Relaxed structures from a DFT study of Cl on O's site in amorphous Ga-Zn oxide (Ga:Zn = 1:2)

They can include metastable forms and reference structures, such as a clean host or a free molecule. Learned potentials proposed many of the starting structures, and made any amorphous part.

A periodic cell (ClGa24O83Zn48, charge +1), relaxed in r2SCAN:
156
Lattice="12.448 0 0 0 12.448 0 0 0 12.448" pbc="T T T"
Zn 12.324 10.469 0.009
O 6.46 0.02 0.059
Zn 8.907 2.72 0.108
Zn 6.457 4.342 0.239
Ga 9.011 5.779 0.199
O 10.82 5.913 0.194
O 11.302 12.097 0.211
Ga 8.315 12.248 0.176
Ga 11.763 4.35 0.299
Zn 9.348 8.976 0.261
Zn 4.761 7.243 0.471
Zn 11.924 7.389 0.743
O 2.938 7.614 0.821
O 2.989 12.358 0.764
Zn 11.867 1.371 0.947
Ga 2.484 1.675 0.913
O 7.101 2.652 0.916
O 10.716 2.953 0.915
O 5.739 9.01 1.041
O 4.075 2.628 1.083
Zn 5.574 1.349 1.191
O 6.109 6.006 1.18
O 0.738 4.76 1.309
Zn 7.186 7.677 1.31
Zn 2.12 10.755 1.513
O 8.915 12.05 1.867
O 8.753 5.236 1.979
O 8.672 8.594 2.031
O 0.234 10.594 2.066
Zn 10.672 11.298 2.119
O 1.587 2.117 2.454
Zn 2.708 6.89 2.647
O 12.285 7.747 2.563
Ga 4.963 9.357 2.688
Zn 10.126 4.143 2.773
O 3.309 10.138 2.837
Zn 7.319 2.552 2.861
Zn 4.282 3.558 2.914
Ga 1.136 4.002 2.913
Zn 7.028 5.446 2.896
O 6.28 0.884 3.006
O 2.855 4.869 3.086
Zn 7.495 11.79 3.112
O 4.531 7.617 3.178
Cl 11.692 0.697 3.323
O 9.114 2.632 3.365
Ga 12.312 9.383 3.395
O 6.177 10.478 3.475
O 6.079 3.892 3.609
O 10.531 9.962 3.639
O 11.783 4.486 3.772
Ga 9.095 8.499 3.768
Zn 11.859 6.425 3.941
Ga 2.083 1.604 4.189
O 7.191 6.901 4.178
Zn 3.36 11.237 4.292
Ga 9.834 1.419 4.429
O 3.888 2.129 4.415
O 1.585 6.808 4.38
O 10.107 7.163 4.579
Zn 5.473 0.919 4.74
O 1.4 3.226 4.746
Ga 5.463 7.282 4.746
O 1.854 12.352 4.743
O 8.894 12.354 4.843
Zn 2.713 5.338 5.008
O 0.619 9.535 5.103
O 8.291 9.402 5.165
Zn 9.792 10.702 5.334
Zn 6.461 10.24 5.378
Zn 6.544 3.607 5.521
O 4.638 5.86 5.535
Zn 8.509 6.17 5.463
Zn 12.131 3.439 5.552
O 4.653 11.777 5.568
O 5.235 8.797 5.721
O 10.669 2.192 5.84
Ga 1.129 7.879 5.817
O 8.223 4.359 5.872
O 6.736 1.624 6.088
Zn 0.878 11.325 6.098
Zn 3.526 2.827 6.234
O 12.195 6.875 6.505
Zn 10.587 7.894 6.484
Zn 8.156 0.392 6.64
O 2.723 4.557 6.818
Zn 9.449 3.393 6.943
Zn 3.882 9.26 6.95
O 10.283 9.795 6.995
O 7.318 11.067 7.03
Ga 3.628 12.252 7.033
O 5.248 3.607 7.104
O 8.793 7.264 7.072
O 2.433 7.963 7.087
Ga 4.444 5.256 7.241
O 2.489 10.795 7.236
O 2.783 1.402 7.27
Zn 8.244 9.149 7.296
O 11.94 12.126 7.28
O 12.424 3.01 7.463
Ga 11.411 1.459 7.768
O 9.431 1.413 7.892
Zn 5.98 1.972 7.886
O 10.202 4.761 8.032
Zn 1.549 3.815 8.146
Zn 11.831 5.829 8.189
O 4.986 0.264 8.283
Ga 11.233 10.7 8.291
O 4.991 9.792 8.439
Ga 6.093 11.212 8.414
Ga 9.172 6.201 8.562
O 4.17 6.318 8.664
Ga 2.477 7.093 8.677
O 1.205 5.78 9.025
Zn 1.798 10.345 9.134
Zn 2.988 1.192 9.229
O 10.673 7.105 9.204
O 0.003 9.668 9.181
O 7.557 5.874 9.324
O 7.867 9.039 9.271
Zn 8.551 1.141 9.552
O 6.941 2.245 9.552
O 10.068 11.29 9.633
O 11.764 1.404 9.704
O 7.228 11.917 9.73
O 2.146 2.882 9.752
Zn 7.221 4.125 10.018
O 2.647 8.451 9.974
O 2.207 12.011 9.968
Zn 4.596 9.058 10.139
Ga 8.453 10.525 10.088
Zn 11.632 8.248 10.324
Zn 7.251 7.492 10.369
Zn 4.615 5.835 10.499
Ga 0.566 2.426 10.572
Zn 5.986 0.868 10.695
Zn 10.866 0.17 10.862
Ga 1.282 5.466 10.925
O 4.115 1.274 10.97
O 5.494 4.204 11.007
O 12.412 4.157 11.011
O 5.383 7.539 11.03
O 4.616 10.687 11.197
Zn 3.789 3.266 11.301
O 2.986 5.101 11.349
Ga 3.295 11.922 11.426
O 9.083 1.032 11.464
O 0.654 7.155 11.499
O 8.378 4.363 11.657
Ga 2.091 8.313 11.808
O 8.251 10.469 11.939
O 8.3 7.388 12.06
O 11.157 8.958 12.12
O 1.731 10.08 12.118
O 0.98 1.791 12.263
Zn 6.063 10.534 12.412

A periodic cell (ClGa24O83Zn48, charge +1), relaxed in HSE06:
156
Lattice="12.448 0 0 0 12.448 0 0 0 12.448" pbc="T T T"
O 6.46 0.021 0.047
Zn 12.319 10.458 0.03
Zn 8.903 2.722 0.105
Zn 6.465 4.356 0.238
Ga 9.012 5.776 0.212
O 10.816 5.904 0.22
Zn 9.333 8.969 0.244
O 11.305 12.097 0.217
Ga 8.31 12.245 0.169
Ga 11.764 4.349 0.299
Zn 4.776 7.264 0.466
Zn 11.918 7.389 0.741
O 2.985 12.363 0.743
O 2.945 7.599 0.811
Zn 11.864 1.374 0.949
Ga 2.472 1.668 0.919
O 7.093 2.655 0.909
O 10.716 2.956 0.906
O 4.06 2.621 1.075
O 5.751 9.014 1.055
Zn 5.574 1.349 1.183
O 6.109 6.013 1.191
O 0.742 4.738 1.303
Zn 7.195 7.678 1.332
Zn 2.136 10.744 1.489
O 8.908 12.037 1.854
O 8.742 5.23 1.982
O 8.699 8.581 2.031
O 0.249 10.608 2.073
Zn 10.678 11.317 2.126
O 1.586 2.111 2.458
Zn 2.716 6.876 2.642
O 12.288 7.764 2.56
Ga 4.968 9.365 2.694
Zn 10.119 4.132 2.769
O 3.335 10.173 2.822
Zn 7.31 2.545 2.851
Zn 4.269 3.549 2.921
Ga 1.128 3.996 2.91
Zn 7.015 5.434 2.902
O 6.268 0.879 3.001
O 2.842 4.863 3.091
Zn 7.489 11.797 3.103
O 4.515 7.637 3.19
Cl 11.691 0.705 3.326
O 9.107 2.618 3.35
Ga 12.331 9.394 3.392
O 6.195 10.465 3.479
O 6.071 3.874 3.611
O 10.552 9.973 3.641
O 11.784 4.489 3.757
Ga 9.148 8.521 3.755
Zn 11.87 6.428 3.927
Ga 2.077 1.605 4.191
O 7.155 6.876 4.189
Zn 3.34 11.249 4.293
Ga 9.83 1.423 4.423
O 3.875 2.123 4.419
O 1.569 6.809 4.387
O 10.118 7.168 4.571
Zn 5.468 0.919 4.74
O 1.391 3.221 4.738
Ga 5.441 7.275 4.75
O 1.838 12.36 4.742
O 8.903 12.36 4.843
Zn 2.691 5.338 5.011
O 0.631 9.538 5.099
O 8.318 9.384 5.155
Zn 9.791 10.704 5.335
Zn 6.484 10.2 5.371
Zn 12.13 3.416 5.545
Zn 6.557 3.609 5.526
O 4.605 5.865 5.537
Zn 8.49 6.196 5.464
O 4.642 11.78 5.562
O 5.24 8.784 5.731
O 10.651 2.203 5.827
Ga 1.132 7.888 5.82
O 8.226 4.377 5.874
O 6.738 1.623 6.085
Zn 0.887 11.334 6.111
Zn 3.526 2.817 6.24
O 12.199 6.908 6.527
Zn 10.582 7.904 6.463
Zn 8.158 0.394 6.632
O 2.712 4.538 6.817
Zn 9.466 3.416 6.933
Zn 3.891 9.251 6.962
O 10.286 9.805 6.998
O 7.329 11.057 7.021
Ga 3.643 12.243 7.039
O 5.242 3.61 7.095
O 8.806 7.266 7.078
O 2.433 7.964 7.091
Ga 4.424 5.245 7.231
O 2.496 10.798 7.243
O 2.798 1.388 7.274
Zn 8.264 9.149 7.311
O 11.94 12.127 7.294
O 12.418 2.984 7.457
Ga 11.408 1.452 7.788
O 9.442 1.406 7.891
Zn 5.978 1.977 7.88
O 10.214 4.771 8.037
Zn 1.531 3.809 8.149
Zn 11.827 5.868 8.2
O 5.004 0.257 8.272
Ga 11.23 10.703 8.295
O 4.999 9.798 8.443
Ga 6.105 11.209 8.398
Ga 9.181 6.202 8.564
O 4.157 6.304 8.651
Ga 2.475 7.088 8.675
O 1.204 5.781 9.026
Zn 1.793 10.352 9.142
Zn 2.965 1.197 9.229
O 10.662 7.106 9.232
O 12.447 9.679 9.184
O 7.571 5.876 9.323
O 7.868 9.047 9.28
Zn 8.554 1.15 9.548
O 6.949 2.253 9.539
O 10.07 11.283 9.639
O 11.762 1.404 9.719
O 7.235 11.919 9.714
O 2.126 2.878 9.754
Zn 7.222 4.134 10.027
O 2.646 8.435 9.977
O 2.217 12.009 9.979
Zn 4.586 9.061 10.137
Ga 8.451 10.533 10.085
Zn 11.637 8.257 10.33
Zn 7.254 7.488 10.371
Zn 4.608 5.837 10.487
Ga 0.558 2.429 10.583
Zn 5.998 0.871 10.678
Zn 10.86 0.163 10.869
Ga 1.28 5.461 10.92
O 4.128 1.28 10.954
O 5.498 4.216 11.01
O 12.41 4.158 11.015
O 5.381 7.539 11.022
O 4.611 10.681 11.207
Zn 3.8 3.274 11.318
O 2.982 5.099 11.334
Ga 3.325 11.948 11.414
O 9.079 1.029 11.464
O 0.655 7.144 11.501
O 8.378 4.369 11.665
Ga 2.089 8.296 11.809
O 8.245 10.472 11.93
O 8.294 7.377 12.07
O 11.151 8.955 12.127
O 1.713 10.048 12.123
O 0.976 1.801 12.269
Zn 6.066 10.53 12.406

A periodic cell (Ga24O84Zn48), relaxed in r2SCAN:
156
Lattice="12.448 0 0 0 12.448 0 0 0 12.448" pbc="T T T"
Zn 6.091 10.517 0.015
O 6.475 0.014 0.096
Zn 12.304 10.474 0.07
Zn 8.901 2.713 0.184
O 11.374 12.138 0.228
Ga 8.34 12.237 0.211
Zn 6.421 4.357 0.295
O 10.796 5.913 0.32
Zn 9.341 8.977 0.284
Ga 11.717 4.325 0.354
Ga 8.983 5.773 0.385
Zn 4.761 7.304 0.492
O 10.765 2.814 0.653
Zn 11.934 7.393 0.747
O 3.03 12.353 0.702
O 2.924 7.674 0.848
Ga 2.464 1.635 0.875
Zn 12.017 1.397 0.956
O 7.062 2.651 0.955
O 4.038 2.551 1.139
O 5.731 9.015 1.138
O 6.041 6.035 1.248
Zn 5.579 1.306 1.273
O 0.641 4.704 1.454
Zn 7.181 7.686 1.5
Zn 2.211 10.738 1.475
O 8.977 12.032 1.877
O 8.727 8.614 2.072
O 0.33 10.705 2.124
O 1.176 1.886 2.216
O 8.669 5.287 2.17
Zn 10.823 11.544 2.224
O 0.074 7.829 2.533
Zn 2.486 7.322 2.699
Ga 4.962 9.531 2.769
Zn 7.387 2.51 2.891
O 3.471 10.563 2.86
Ga 1.042 3.821 2.979
Zn 6.846 5.385 2.955
O 6.364 0.836 3.056
Zn 4.234 3.228 3.055
O 9.223 2.542 3.247
Zn 7.618 11.788 3.193
O 11.45 0.646 3.312
O 2.761 4.453 3.28
O 4.343 7.86 3.346
Ga 12.384 9.472 3.42
Zn 9.765 4.376 3.501
O 6.368 10.401 3.522
O 6.053 3.768 3.69
O 10.618 10.051 3.67
Ga 0.715 1.031 3.828
Ga 9.233 8.654 3.775
Zn 11.943 6.482 3.885
O 11.735 4.566 3.975
Zn 3.463 12.061 4.032
O 3.858 1.657 4.245
O 7.071 6.901 4.158
Ga 10.031 1.324 4.277
O 1.617 6.798 4.391
O 10.198 7.252 4.546
O 1.046 2.687 4.629
O 1.612 12.193 4.664
Zn 5.627 0.979 4.849
Ga 5.409 7.375 4.8
O 8.976 12.348 4.839
Zn 2.854 5.393 4.927
O 0.573 9.45 5.172
O 8.377 9.41 5.22
O 8.588 4.415 5.342
Zn 8.484 6.35 5.394
Zn 6.487 10.29 5.431
Zn 9.872 10.732 5.422
Zn 6.765 3.679 5.543
O 4.621 5.91 5.544
Zn 12.065 3.57 5.638
O 4.722 11.761 5.559
Zn 2.746 2.412 5.658
O 10.717 2.124 5.797
Ga 1.143 7.831 5.868
O 5.421 8.766 5.947
O 6.888 1.712 6.125
Zn 0.922 11.213 6.163
O 12.218 6.82 6.544
Zn 10.638 7.895 6.501
Zn 8.267 0.422 6.623
O 2.851 4.227 6.59
Zn 9.493 3.402 6.781
Zn 3.922 9.299 6.951
Ga 3.68 12.22 7
O 8.818 7.258 7.069
O 2.491 7.941 7.08
O 10.325 9.779 7.065
O 7.379 11.114 7.062
O 2.699 1.291 7.218
Ga 4.484 5.059 7.163
O 5.842 3.898 7.273
Zn 8.261 9.158 7.326
O 2.531 10.758 7.255
O 11.956 12.118 7.3
O 12.427 3.096 7.481
Ga 11.43 1.473 7.74
O 9.466 1.453 7.887
Zn 6.002 2.077 7.89
O 10.118 4.735 7.972
Zn 1.678 3.802 8.061
O 5.022 0.365 8.23
Zn 11.82 5.72 8.184
Ga 11.26 10.721 8.352
Ga 6.12 11.308 8.413
O 4.983 9.913 8.48
O 4.098 6.099 8.611
Ga 9.176 6.209 8.578
Ga 2.519 7.046 8.655
O 1.226 5.731 8.969
Zn 1.837 10.323 9.149
Zn 3.001 1.193 9.168
O 10.716 7.032 9.219
O 0.033 9.658 9.208
O 7.928 9.025 9.315
O 7.604 5.905 9.409
Zn 8.589 1.166 9.55
O 6.989 2.273 9.596
O 11.774 1.439 9.667
O 2.183 2.902 9.69
O 10.097 11.315 9.686
O 7.249 11.944 9.753
O 2.294 11.989 9.933
O 2.686 8.401 9.964
Zn 7.237 4.151 10.073
Zn 4.634 9.078 10.139
Ga 8.467 10.549 10.107
Zn 11.638 8.233 10.328
Ga 0.576 2.484 10.512
Zn 4.627 5.825 10.469
Zn 7.293 7.5 10.474
Zn 6.072 0.949 10.769
Zn 10.884 0.26 10.908
O 4.171 1.3 10.917
Ga 1.289 5.462 10.882
O 5.492 4.208 11.044
O 12.421 4.19 11.043
O 5.374 7.533 11.03
Zn 3.773 3.269 11.257
O 4.623 10.643 11.274
O 2.984 5.114 11.354
Ga 3.389 11.979 11.38
O 9.062 1.016 11.472
O 0.656 7.136 11.486
O 8.333 4.399 11.791
Ga 2.085 8.304 11.786
O 8.242 10.459 11.958
O 1.097 1.749 12.09
O 11.159 8.944 12.137
O 1.688 10.04 12.137
O 8.267 7.375 12.192

A periodic cell (Ga24O84Zn48), relaxed in HSE06:
156
Lattice="12.448 0 0 0 12.448 0 0 0 12.448" pbc="T T T"
Zn 6.085 10.518 0.006
O 6.475 0.016 0.087
Zn 12.307 10.463 0.086
Zn 8.906 2.714 0.173
O 11.393 12.139 0.231
Ga 8.332 12.233 0.202
Zn 6.42 4.358 0.29
O 10.794 5.904 0.336
Zn 9.33 8.975 0.279
Ga 11.719 4.324 0.351
Ga 8.985 5.77 0.392
Zn 4.77 7.311 0.491
O 10.772 2.813 0.636
Zn 11.927 7.391 0.748
O 3.015 12.353 0.688
O 2.928 7.659 0.842
Zn 12.032 1.405 0.933
Ga 2.467 1.633 0.882
O 7.068 2.653 0.951
O 5.735 9.023 1.143
O 4.038 2.535 1.156
Zn 5.591 1.308 1.272
O 6.045 6.036 1.251
O 0.639 4.681 1.453
Zn 7.181 7.689 1.49
Zn 2.214 10.74 1.473
O 8.974 12.016 1.86
O 8.736 8.595 2.071
O 0.335 10.699 2.132
O 1.17 1.871 2.213
O 8.667 5.283 2.171
Zn 10.825 11.558 2.227
O 0.064 7.829 2.538
Zn 2.503 7.322 2.702
Ga 4.972 9.538 2.773
O 3.49 10.575 2.844
Zn 7.389 2.515 2.883
Ga 1.036 3.812 2.98
Zn 6.845 5.387 2.957
O 6.369 0.841 3.057
Zn 4.229 3.222 3.065
Zn 7.62 11.798 3.187
O 11.446 0.633 3.34
O 9.223 2.538 3.252
O 2.749 4.441 3.293
O 4.348 7.873 3.349
Ga 12.38 9.468 3.419
Zn 9.764 4.369 3.506
O 6.377 10.403 3.523
O 6.056 3.767 3.69
O 10.618 10.045 3.664
Ga 0.712 1.021 3.82
Ga 9.244 8.65 3.766
Zn 11.947 6.479 3.891
O 11.742 4.563 3.973
Zn 3.463 12.051 4.047
O 7.054 6.887 4.174
Ga 10.027 1.327 4.284
O 3.861 1.657 4.257
O 1.62 6.812 4.396
O 10.196 7.25 4.54
O 1.042 2.671 4.618
O 1.614 12.198 4.664
Zn 5.627 0.979 4.849
Ga 5.398 7.371 4.803
O 8.977 12.351 4.842
Zn 2.838 5.391 4.93
O 8.388 9.392 5.214
O 0.573 9.456 5.166
O 8.585 4.423 5.353
Zn 8.477 6.359 5.4
Zn 6.502 10.264 5.428
Zn 9.862 10.726 5.409
Zn 6.766 3.68 5.544
O 4.598 5.92 5.549
Zn 12.068 3.54 5.629
O 4.723 11.764 5.563
Zn 2.736 2.401 5.66
O 10.697 2.131 5.8
Ga 1.147 7.846 5.868
O 5.414 8.763 5.94
O 6.888 1.713 6.128
Zn 0.933 11.222 6.165
O 12.219 6.849 6.545
Zn 10.63 7.908 6.479
Zn 8.268 0.427 6.621
O 2.839 4.223 6.591
Zn 9.504 3.419 6.786
Zn 3.927 9.296 6.96
Ga 3.694 12.218 7.007
O 8.829 7.259 7.075
O 2.481 7.954 7.09
O 10.325 9.791 7.061
O 7.388 11.107 7.058
O 2.716 1.284 7.222
Ga 4.468 5.055 7.154
O 5.82 3.897 7.26
Zn 8.276 9.156 7.339
O 2.538 10.766 7.261
O 11.961 12.121 7.313
O 12.428 3.07 7.476
Ga 11.429 1.468 7.76
O 9.476 1.444 7.896
Zn 6.004 2.081 7.887
O 10.134 4.748 7.974
Zn 1.663 3.806 8.06
O 5.034 0.356 8.228
Zn 11.818 5.765 8.188
Ga 11.254 10.726 8.35
Ga 6.129 11.303 8.4
O 4.997 9.909 8.48
O 4.086 6.094 8.6
Ga 9.186 6.211 8.58
Ga 2.518 7.047 8.655
O 1.223 5.739 8.967
Zn 1.826 10.333 9.146
Zn 2.972 1.188 9.169
O 10.708 7.04 9.24
O 0.024 9.668 9.206
O 7.933 9.031 9.321
O 7.618 5.903 9.407
Zn 8.585 1.171 9.553
O 6.991 2.276 9.592
O 11.777 1.441 9.681
O 2.173 2.903 9.685
O 10.098 11.308 9.69
O 7.251 11.94 9.742
O 2.288 11.987 9.943
O 2.687 8.388 9.972
Zn 7.235 4.156 10.082
Zn 4.625 9.083 10.138
Ga 8.466 10.555 10.105
Zn 11.64 8.245 10.334
Ga 0.572 2.494 10.516
Zn 4.622 5.833 10.456
Zn 7.296 7.494 10.47
Zn 6.066 0.943 10.751
Zn 10.882 0.25 10.913
O 4.168 1.301 10.91
Ga 1.284 5.468 10.877
O 5.488 4.217 11.04
O 12.424 4.196 11.044
O 5.375 7.536 11.026
Zn 3.767 3.278 11.226
O 2.977 5.121 11.333
O 4.618 10.649 11.27
Ga 3.394 11.988 11.376
O 9.062 1.007 11.472
O 0.658 7.135 11.49
O 8.333 4.403 11.796
Ga 2.087 8.294 11.791
O 8.237 10.46 11.949
O 1.116 1.778 12.09
O 11.154 8.943 12.147
O 1.685 10.02 12.147
O 8.269 7.366 12.193

A periodic cell (Ga24O84Zn48), relaxed in r2SCAN:
156
Lattice="12.448 0 0 0 12.448 0 0 0 12.448" pbc="T T T"
O 6.454 0.049 0.056
Zn 8.899 2.733 0.125
Zn 12.252 10.52 0.087
Ga 8.998 5.804 0.22
O 10.805 5.936 0.216
Ga 8.321 12.268 0.198
Zn 6.461 4.364 0.268
Ga 11.738 4.362 0.311
Zn 9.33 9.019 0.289
O 11.305 12.175 0.26
Zn 4.772 7.294 0.461
Zn 11.901 7.423 0.742
O 2.972 12.394 0.748
O 2.939 7.628 0.816
Ga 2.409 1.691 0.915
O 7.09 2.671 0.956
O 10.674 3.011 0.97
O 4.017 2.625 1.09
O 5.757 9.022 1.072
Zn 5.557 1.366 1.205
O 6.08 6.028 1.202
Zn 11.884 1.407 1.292
O 0.734 4.783 1.294
Zn 7.194 7.67 1.383
Zn 2.12 10.775 1.482
O 8.894 12.029 1.877
O 8.722 5.271 1.997
O 8.693 8.594 2.056
O 0.269 10.67 2.113
Zn 10.766 11.558 2.302
O 1.45 2.102 2.444
Zn 2.706 6.889 2.64
O 12.278 7.801 2.558
Ga 4.966 9.393 2.709
Zn 10.088 4.126 2.762
O 3.327 10.202 2.814
Zn 7.351 2.513 2.906
Zn 4.245 3.533 2.933
Ga 1.094 4.025 2.908
Zn 6.992 5.416 2.916
O 6.253 0.882 3.012
O 11.398 0.781 3.088
O 2.83 4.867 3.082
O 4.486 7.665 3.212
Zn 7.523 11.82 3.169
Ga 12.333 9.436 3.4
O 9.09 2.694 3.527
O 6.194 10.491 3.502
O 6.045 3.857 3.612
O 10.567 10.015 3.688
O 11.77 4.516 3.761
Ga 9.188 8.582 3.771
Zn 11.851 6.454 3.909
Ga 10.093 1.351 4.211
Ga 1.956 1.585 4.17
O 7.128 6.874 4.189
Zn 3.261 11.263 4.295
O 3.793 2.08 4.381
O 1.553 6.807 4.378
O 10.118 7.189 4.588
Zn 5.409 0.901 4.726
O 1.38 3.243 4.741
O 1.733 12.344 4.732
Ga 5.423 7.284 4.766
O 8.966 12.393 4.785
Zn 2.665 5.328 5.01
O 0.649 9.539 5.113
O 8.32 9.409 5.176
Zn 6.482 10.22 5.386
Zn 9.796 10.753 5.38
Zn 12.111 3.454 5.547
Zn 6.537 3.593 5.514
O 4.574 5.868 5.538
Zn 8.482 6.216 5.452
O 4.576 11.774 5.567
O 10.723 2.126 5.781
Ga 1.132 7.881 5.827
O 5.254 8.788 5.77
O 8.157 4.424 5.945
O 6.688 1.618 6.061
Zn 0.842 11.316 6.131
Zn 3.463 2.809 6.2
Zn 8.197 0.468 6.526
Zn 10.589 7.913 6.496
O 12.201 6.91 6.552
Zn 9.474 3.383 6.813
O 2.681 4.543 6.823
Zn 3.879 9.282 6.967
O 10.283 9.816 7.028
O 7.332 11.112 6.998
O 5.194 3.587 7.076
O 8.795 7.286 7.077
O 2.45 7.956 7.088
Ga 3.599 12.251 7.06
Ga 4.403 5.236 7.237
O 2.743 1.4 7.279
Zn 8.256 9.174 7.309
O 2.464 10.793 7.266
O 11.936 12.132 7.316
O 12.411 3.033 7.461
Ga 11.398 1.477 7.742
O 9.425 1.442 7.852
Zn 5.974 1.982 7.873
O 10.203 4.761 7.952
Zn 1.528 3.814 8.18
Zn 11.828 5.82 8.199
O 4.978 0.282 8.27
Ga 11.219 10.726 8.337
O 4.995 9.836 8.449
Ga 6.111 11.25 8.38
Ga 9.168 6.177 8.534
O 4.155 6.294 8.67
Ga 2.473 7.098 8.687
O 1.202 5.787 9.042
Zn 2.964 1.222 9.235
O 10.658 7.064 9.239
O 12.433 9.665 9.195
Zn 1.776 10.352 9.178
O 7.565 5.883 9.334
O 7.875 9.066 9.279
Zn 8.573 1.153 9.525
O 6.95 2.267 9.531
O 11.731 1.431 9.7
O 10.063 11.339 9.67
O 7.226 11.942 9.717
O 2.106 2.883 9.791
Zn 7.217 4.138 10.032
O 2.645 8.46 9.981
O 2.223 12.023 9.979
Zn 4.597 9.083 10.141
Ga 8.449 10.558 10.099
Zn 11.602 8.249 10.337
Zn 7.272 7.507 10.378
Zn 4.61 5.841 10.513
Ga 0.518 2.432 10.615
Zn 6.021 0.905 10.7
Zn 10.881 0.232 10.936
Ga 1.267 5.471 10.945
O 4.137 1.296 10.951
O 5.493 4.213 11.035
O 12.377 4.181 11.016
O 5.386 7.553 11.017
Zn 3.783 3.276 11.346
O 4.592 10.669 11.258
O 2.977 5.107 11.358
Ga 3.331 11.971 11.422
O 9.049 1.061 11.461
O 0.64 7.161 11.506
O 8.362 4.383 11.679
Ga 2.064 8.331 11.818
O 8.222 10.489 11.944
O 8.279 7.413 12.089
O 11.133 8.979 12.124
O 1.656 10.076 12.128
O 0.888 1.831 12.316
Zn 6.081 10.549 12.43

A periodic cell (ClGa24O83Zn48, charge -1), relaxed in r2SCAN:
156
Lattice="12.448 0 0 0 12.448 0 0 0 12.448" pbc="T T T"
Zn 8.96 2.697 0.136
O 10.783 5.928 0.105
Zn 12.396 10.489 0.146
O 6.383 12.445 0.052
Zn 6.451 4.272 0.215
Ga 8.978 5.737 0.196
Ga 8.24 12.235 0.171
Ga 11.768 4.394 0.277
Zn 9.359 8.976 0.292
O 11.432 12.198 0.287
Zn 4.773 7.188 0.482
Ga 2.662 1.685 0.556
Zn 11.911 7.352 0.75
O 2.927 12.302 0.693
O 2.933 7.546 0.769
O 10.812 2.94 0.9
Zn 12.202 1.467 0.977
O 7.152 2.632 0.962
O 5.667 9.003 1.056
O 4.144 2.596 1.205
O 6.147 5.969 1.179
Zn 5.613 1.339 1.254
Zn 7.15 7.696 1.323
O 0.655 4.947 1.353
O 8.882 12.031 1.852
O 1.41 2.178 2.012
O 8.81 5.195 1.994
O 8.639 8.602 2.041
O 0.271 10.629 2.117
Zn 10.683 11.404 2.106
Zn 2.039 11.529 2.259
Zn 2.657 6.882 2.591
O 12.218 7.763 2.572
Ga 4.86 9.361 2.705
Ga 1.153 3.913 2.814
Zn 10.185 4.068 2.762
Zn 7.34 2.562 2.923
Zn 7.066 5.4 2.897
Zn 4.294 3.502 2.977
O 3.207 10.089 2.983
O 6.332 0.874 3.055
O 2.818 4.817 3.096
O 4.51 7.569 3.137
Zn 7.48 11.752 3.126
O 9.183 2.527 3.283
Ga 12.262 9.399 3.397
O 6.148 10.443 3.451
Cl 11.704 0.551 3.562
O 10.488 9.99 3.633
Ga 2.161 1.146 3.689
O 6.104 3.886 3.683
O 11.848 4.431 3.796
Ga 9.065 8.508 3.773
Zn 11.861 6.387 3.928
O 7.208 6.901 4.148
O 3.843 2.03 4.272
O 1.579 6.854 4.332
Zn 3.397 11.279 4.407
Ga 9.794 1.366 4.466
O 1.356 2.761 4.506
O 10.106 7.175 4.563
Ga 5.479 7.286 4.704
Zn 5.424 0.948 4.753
Zn 2.811 5.483 4.943
O 8.8 12.347 4.891
O 0.565 9.567 5.118
O 8.251 9.394 5.174
Zn 9.738 10.708 5.348
Zn 12.182 3.231 5.43
Zn 8.525 6.153 5.439
Zn 6.412 10.283 5.386
O 2.152 0.05 5.458
O 4.667 5.865 5.509
Zn 6.579 3.614 5.636
O 8.351 4.3 5.675
O 5.198 8.802 5.653
O 4.768 11.741 5.665
Ga 1.121 7.912 5.778
O 10.62 2.155 5.879
Zn 2.821 2.637 5.859
O 6.605 1.635 6.165
Zn 0.879 11.266 6.205
O 12.181 6.904 6.449
Zn 10.561 7.918 6.452
O 2.74 4.481 6.642
Zn 8.033 0.429 6.689
Zn 9.436 3.403 6.941
O 2.442 7.96 7.023
Zn 3.921 9.272 6.968
O 10.242 9.794 7.005
Ga 3.533 12.333 6.978
O 8.784 7.236 7.062
O 7.321 11.048 7.069
Ga 4.458 5.138 7.181
O 0.071 2.885 7.349
Zn 8.21 9.135 7.312
O 11.893 12.097 7.319
O 3.331 1.686 7.434
O 5.681 3.866 7.394
O 2.561 10.741 7.361
Ga 11.34 1.438 7.745
O 9.348 1.423 7.922
Zn 5.575 1.973 7.882
Zn 1.574 3.842 8.042
O 10.214 4.759 8.021
Zn 11.814 5.873 8.119
Ga 11.183 10.682 8.326
O 5.18 9.583 8.411
Ga 6.071 11.157 8.439
O 4.895 0.109 8.453
Ga 9.181 6.201 8.575
O 4.116 6.253 8.572
Ga 2.476 7.079 8.601
O 1.18 5.775 8.923
O 12.423 9.602 9.124
Zn 1.75 10.308 9.113
O 10.684 7.105 9.203
O 7.991 8.981 9.306
Zn 3.025 1.14 9.381
O 7.596 5.851 9.367
Zn 8.404 1.133 9.568
O 6.77 2.175 9.566
O 2.112 2.927 9.629
O 11.665 1.445 9.663
O 10.097 11.272 9.719
O 7.208 11.851 9.772
Zn 7.141 4.066 9.926
O 2.665 8.383 9.936
O 2.141 11.979 9.983
Zn 4.606 9.018 10.111
Ga 8.463 10.508 10.124
Ga 0.53 2.458 10.429
Zn 4.649 5.908 10.397
Zn 7.291 7.479 10.395
Zn 11.598 8.27 10.357
Zn 5.78 0.827 10.699
Ga 1.235 5.493 10.823
Zn 10.864 0.217 10.94
Zn 3.737 3.426 11.044
O 12.403 4.173 10.983
O 5.489 4.3 10.989
O 5.419 7.543 11.047
O 3.995 1.515 11.102
O 2.957 5.207 11.232
O 4.526 10.638 11.166
O 9.052 1.006 11.474
O 0.617 7.153 11.458
Ga 2.908 11.418 11.543
O 8.361 4.313 11.649
Ga 2.094 8.248 11.767
O 1.684 10.015 11.948
O 1.092 1.711 11.978
O 8.227 10.444 11.971
O 8.299 7.378 12.1
O 11.182 8.995 12.17
Zn 5.948 10.533 12.426
